Relaxed point defects in ZrTi7N8 (Fm-3m)

Each is one defect in a periodic cell, named by the atoms that it adds and removes. Nearby atoms may have rearranged, and its site needn't be the most stable one. Unless it was free, the lattice is the bulk crystal's, which may come from another functional.

Te in place of one N atom (N47TeTi42Zr6), relaxed in r2SCAN:
96
Lattice="8.5689 4.2844 -4.2844 4.2844 -8.5689 -4.2844 -8.5689 4.2844 -4.2844" pbc="T T T"
N 2.142 -2.135 -10.705
Ti 6.439 -0.339 -10.717
Ti 2.108 -0.008 -10.7
N 4.253 -0.026 -10.653
Ti 3.944 2.133 -10.702
N 2.009 2.152 -10.721
Ti -2.156 -2.143 -8.908
Zr -4.274 -4.278 -8.556
Ti -0.005 -4.275 -8.569
N 2.1 -4.264 -8.56
N 0.032 -2.196 -8.593
Ti 6.431 -2.168 -8.559
N 8.555 -2.2 -8.571
Ti 2.175 -2.127 -8.576
N 4.302 -2.096 -8.569
Ti 10.681 -2.142 -8.593
N -2.206 0.028 -8.597
Zr -0.027 -0.009 -8.56
N 2.187 0.001 -8.57
Ti 4.306 0.003 -8.572
Zr 8.547 0.009 -8.577
Ti 2.108 2.132 -8.561
N -0.017 2.197 -8.57
Ti -0.013 4.287 -8.558
N 2.086 4.264 -8.577
Ti 2.14 6.399 -8.582
N 10.655 -4.276 -8.548
N 6.37 -0.027 -8.542
N 4.253 2.084 -8.543
N 0.005 6.374 -8.549
Ti 6.439 2.148 -8.23
N 0.036 -4.311 -6.484
Ti 6.429 -4.275 -6.453
N 8.552 -4.283 -6.481
N -4.321 0.026 -6.481
N 4.302 0 -6.473
N 0.001 4.284 -6.482
Ti 2.17 -4.307 -6.423
N 4.298 -4.288 -6.384
N 2.277 -2.152 -6.417
Te -2.142 -2.142 -6.427
Ti 0.342 -2.136 -6.433
Ti 4.264 -2.142 -6.426
N 6.428 -2.142 -6.427
Ti 8.591 -2.142 -6.427
N 0.032 0.024 -6.373
Ti 2.175 0.007 -6.442
Ti 6.431 -0.01 -6.4
N 8.555 0.002 -6.369
Ti 10.681 0.024 -6.427
Ti -2.156 0.339 -6.426
N 2.142 2.136 -6.434
Ti 4.266 2.138 -6.41
Ti 8.581 2.141 -6.399
Ti -4.297 2.168 -6.422
Ti 0.019 2.158 -6.437
N -2.141 2.283 -6.424
N -4.289 4.305 -6.375
Ti -2.145 4.272 -6.417
Ti 2.148 4.298 -6.437
N 4.289 4.265 -6.374
Ti 6.425 4.297 -6.399
N 2.14 6.286 -6.428
Ti -0.019 6.41 -6.423
Ti 4.297 6.399 -6.425
N 6.424 2.143 -6.286
N 4.248 -6.373 -4.311
N 2.188 -4.285 -4.284
Ti 4.301 -4.287 -4.282
N 4.298 -2.184 -4.281
N 0.036 -2.085 -4.258
Ti 2.17 -2.146 -4.262
Ti 6.429 -2.116 -4.294
Zr -4.274 -0.013 -4.291
N -2.085 0.029 -4.256
Ti -0.005 0 -4.294
N 2.1 -0.009 -4.305
Zr 4.296 0.01 -4.28
N 6.482 0.016 -4.269
N -0.004 2.09 -4.305
Ti 2.14 2.133 -4.272
N -4.284 2.191 -4.284
Ti -2.145 2.167 -4.268
N 4.285 2.197 -4.284
Ti 6.432 2.153 -4.298
N -6.37 4.256 -4.313
Zr 0.011 4.28 -4.295
N 2.197 4.269 -4.3
Ti 4.271 4.273 -4.287
N 2.143 2.139 -2.283
N 0 -0.001 -2.191
Ti 2.14 -0.016 -2.167
Ti -0.013 2.138 -2.168
Ti 4.303 2.153 -2.158
N 2.142 -2.141 -2.14
N -2.142 2.14 -2.143
